Relaxed structures: Cr(110) on NaTaO3(001) (orthorhombic perovskite structure)

The metal film is strained to fit the substrate, and the learned potential PET-MAD placed it. DFT then relaxed the substrate's upper half and the film's two nearest planes, with the rest of the film rigid.

The substrate's slab alone (24 Na, 72 O and 24 Ta atoms), relaxed in r2SCAN+rVV10:
120
Lattice="5.5038 7.7425 0 -11.0076 7.7425 0 0 0 28.7229" pbc="T T F"
O -3.833 3.806 5.5
O 1.671 3.806 5.5
O -9.337 7.81 5.5
O -3.833 7.81 5.5
O 1.671 7.81 5.5
O -3.833 11.549 5.5
Na -8.124 5.808 6.002
Na -2.62 5.808 6.002
Na 2.884 5.808 6.002
O -5.712 5.808 6.092
O -0.208 5.808 6.092
O -5.712 13.551 6.092
Na -2.622 1.936 6.284
Na -8.126 9.679 6.284
Na -2.622 9.679 6.284
O -0.23 1.937 6.453
Ta -5.284 3.908 6.546
Ta 0.219 3.908 6.546
Ta -10.788 7.707 6.546
Ta -5.285 7.707 6.546
Ta 0.219 7.708 6.546
O -5.733 9.679 6.453
O -0.23 9.679 6.453
Ta -5.284 11.651 6.546
O -1.692 4.049 7.518
O -7.195 7.566 7.518
O -1.692 7.566 7.518
O 3.812 7.567 7.518
O -7.195 11.791 7.518
O -1.692 11.791 7.518
O -4.457 4.083 8.182
O 1.047 4.083 8.182
O -9.961 7.533 8.182
O -4.457 7.533 8.182
O 1.047 7.533 8.182
O -4.457 11.825 8.182
O -8.395 9.679 8.829
O -2.891 9.679 8.829
O 2.613 9.679 8.829
Ta -2.607 3.856 9.145
Ta -8.111 7.759 9.145
Ta -2.607 7.759 9.145
Ta 2.897 7.759 9.145
Ta -8.111 11.598 9.145
Ta -2.607 11.598 9.145
Na 0.255 1.936 9.333
Na -5.513 5.808 9.321
Na -0.009 5.808 9.321
Na -5.249 9.679 9.333
Na 0.255 9.679 9.333
Na -5.513 13.55 9.321
O -8.199 5.807 9.508
O -2.695 5.807 9.508
O 2.808 5.807 9.508
O -1.162 3.581 10.346
O -6.665 8.032 10.346
O -1.162 8.032 10.346
O 4.342 8.032 10.346
O -6.665 11.324 10.346
O -1.162 11.324 10.346
O -3.894 3.636 10.83
O 1.609 3.636 10.83
O -9.398 7.978 10.83
O -3.895 7.978 10.83
O 1.609 7.978 10.83
O -3.894 11.378 10.83
O -5.5 5.806 11.639
O 0.004 5.807 11.639
O -5.5 13.549 11.639
Na -2.504 1.935 11.806
Na -8.25 5.806 11.805
Na -2.746 5.806 11.805
Na 2.758 5.806 11.805
Na -8.008 9.678 11.806
Na -2.504 9.678 11.806
Ta -5.369 3.861 12.004
Ta 0.134 3.861 12.004
Ta -10.873 7.751 12.004
Ta -5.369 7.751 12.004
Ta 0.135 7.751 12.004
Ta -5.369 11.604 12.004
O -0.132 1.935 12.289
O -5.636 9.677 12.289
O -0.132 9.677 12.289
O -1.725 4.06 12.96
O -7.229 7.553 12.96
O -1.725 7.553 12.96
O 3.779 7.553 12.96
O -7.229 11.802 12.96
O -1.725 11.802 12.96
O -4.473 4.051 13.641
O 1.031 4.051 13.641
O -9.977 7.561 13.641
O -4.473 7.562 13.641
O 1.031 7.562 13.641
O -4.473 11.794 13.641
Ta -2.555 3.904 14.597
Ta -8.059 7.708 14.597
Ta -2.555 7.708 14.597
Ta 2.949 7.708 14.597
Ta -8.059 11.646 14.597
Ta -2.555 11.646 14.597
O -8.513 9.677 14.695
O -3.009 9.677 14.695
O 2.495 9.677 14.695
Na 0.106 1.935 14.867
Na -5.398 9.677 14.867
Na 0.106 9.677 14.867
O -2.974 5.806 15.042
O 2.53 5.806 15.042
O -2.974 13.549 15.042
Na -5.396 5.806 15.151
Na 0.108 5.806 15.151
Na -5.396 13.549 15.151
O -1.109 3.802 15.649
O -6.613 7.81 15.649
O -1.109 7.81 15.649
O 4.395 7.81 15.649
O -6.613 11.545 15.649
O -1.109 11.545 15.649

The strained film alone (88 Cr atoms), relaxed in r2SCAN+rVV10:
88
Lattice="5.5038 7.7425 0 -11.0076 7.7425 0 0 0 28.7229" pbc="T T F"
Cr -0.904 1.619 17.823
Cr -3.155 2.675 17.823
Cr 1.598 3.027 17.823
Cr -0.654 4.082 17.823
Cr -2.905 5.138 17.823
Cr 1.848 5.49 17.823
Cr -5.157 6.194 17.823
Cr -0.403 6.546 17.823
Cr 4.35 6.898 17.823
Cr -7.408 7.25 17.823
Cr -2.655 7.602 17.823
Cr 2.098 7.954 17.823
Cr -9.66 8.306 17.823
Cr -4.907 8.658 17.823
Cr -0.153 9.009 17.823
Cr -7.158 9.713 17.823
Cr -2.405 10.065 17.823
Cr -4.656 11.121 17.823
Cr 0.097 11.473 17.823
Cr -6.908 12.177 17.823
Cr -2.155 12.529 17.823
Cr -4.406 13.585 17.823
Cr 0.347 2.323 19.927
Cr -1.905 3.379 19.927
Cr -4.156 4.435 19.927
Cr 0.597 4.787 19.927
Cr -6.408 5.491 19.927
Cr -1.655 5.843 19.927
Cr 3.099 6.194 19.927
Cr -8.659 6.546 19.927
Cr -3.906 6.898 19.927
Cr 0.847 7.25 19.927
Cr -6.158 7.954 19.927
Cr -1.404 8.306 19.927
Cr 3.349 8.658 19.927
Cr -8.409 9.01 19.927
Cr -3.656 9.362 19.927
Cr 1.097 9.714 19.927
Cr -5.908 10.418 19.927
Cr -1.154 10.77 19.927
Cr -8.159 11.473 19.927
Cr -3.406 11.825 19.927
Cr -5.657 12.881 19.927
Cr -5.407 15.345 19.927
Cr -0.904 1.62 22.036
Cr -3.156 2.675 22.036
Cr 1.597 3.027 22.036
Cr -0.654 4.083 22.036
Cr -2.906 5.139 22.036
Cr 1.848 5.491 22.036
Cr -5.157 6.195 22.036
Cr -0.404 6.547 22.036
Cr 4.349 6.899 22.036
Cr -7.409 7.25 22.036
Cr -2.656 7.602 22.036
Cr 2.098 7.954 22.036
Cr -9.66 8.306 22.036
Cr -4.907 8.658 22.036
Cr -0.154 9.01 22.036
Cr -7.159 9.714 22.036
Cr -2.405 10.066 22.036
Cr -4.657 11.122 22.036
Cr 0.096 11.474 22.036
Cr -6.908 12.177 22.036
Cr -2.155 12.529 22.036
Cr -4.407 13.585 22.036
Cr 0.347 2.323 24.118
Cr -1.905 3.379 24.118
Cr -4.157 4.435 24.118
Cr 0.597 4.787 24.118
Cr -6.408 5.491 24.118
Cr -1.655 5.843 24.118
Cr 3.098 6.195 24.118
Cr -8.66 6.547 24.118
Cr -3.906 6.899 24.118
Cr 0.847 7.25 24.118
Cr -6.158 7.954 24.118
Cr -1.405 8.306 24.118
Cr 3.349 8.658 24.118
Cr -8.409 9.01 24.118
Cr -3.656 9.362 24.118
Cr 1.097 9.714 24.118
Cr -5.908 10.418 24.118
Cr -1.154 10.77 24.118
Cr -8.159 11.474 24.118
Cr -3.406 11.826 24.118
Cr -5.658 12.881 24.118
Cr -5.407 15.345 24.118
